Relaxed structures from a DFT study of the gas-phase reaction MoOF4 + Si(OH)(NH2)3 → MoO(OSi(NH2)3)F3 + HF; second reactant: a molecular model of a silanol on nitride, surface modeled: silicon nitride

They can include metastable forms and fragments. Learned potentials proposed many of the starting structures.

A free molecule (3 F, 6 H, 1 Mo, 3 N, 2 O and 1 Si atoms, singlet), relaxed in ωB97X-D3(BJ):
16
pbc="F F F"
Mo -1.53 0.709 -1.14
F -1.914 -0.384 -2.595
F -2.661 -0.417 -0.168
F -0.022 1.231 -2.129
N 2.172 0.444 0.32
H 2.676 1.023 0.975
H 2.425 0.667 -0.632
Si 0.583 -0.017 0.678
N 0.435 -0.516 2.281
H -0.406 -0.354 2.809
H 1.091 -1.126 2.74
N 0.051 -1.115 -0.585
H 0.689 -1.362 -1.329
H -0.48 -1.929 -0.302
O -0.606 1.128 0.425
O -2.504 2.017 -1.349

The reactants' complex (4 F, 7 H, 1 Mo, 3 N, 2 O and 1 Si atoms, singlet), relaxed in ωB97X-D3(BJ):
18
pbc="F F F"
Mo -1.782 0.055 -1.601
F -1.339 -1.43 -2.609
F -1.773 1.337 -0.242
F -2.77 -1.023 -0.47
F -0.316 0.941 -2.322
O -2.979 0.67 -2.541
N -0.027 -0.903 -0.276
H 0.642 -1.251 -0.958
H -0.465 -1.721 0.141
Si 0.795 0.064 0.983
N 1.944 -0.773 1.904
H 1.745 -1.121 2.827
H 2.886 -0.943 1.598
N 1.575 1.256 0.063
H 2.219 1.9 0.494
H 1.16 1.628 -0.777
O -0.372 0.429 2.071
H -1.143 0.886 1.716

A free molecule (3 F, 6 H, 1 Mo, 3 N, 2 O and 1 Si atoms, singlet), relaxed in ωB97X-V:
16
pbc="F F F"
Mo -1.552 0.719 -1.147
F -1.962 -0.378 -2.588
F -2.657 -0.412 -0.155
F -0.069 1.239 -2.165
N 2.191 0.437 0.341
H 2.687 1.022 0.997
H 2.475 0.633 -0.61
Si 0.596 -0.021 0.675
N 0.425 -0.51 2.279
H -0.425 -0.348 2.795
H 1.078 -1.112 2.755
N 0.071 -1.117 -0.596
H 0.716 -1.362 -1.337
H -0.449 -1.941 -0.313
O -0.593 1.126 0.402
O -2.532 2.025 -1.334
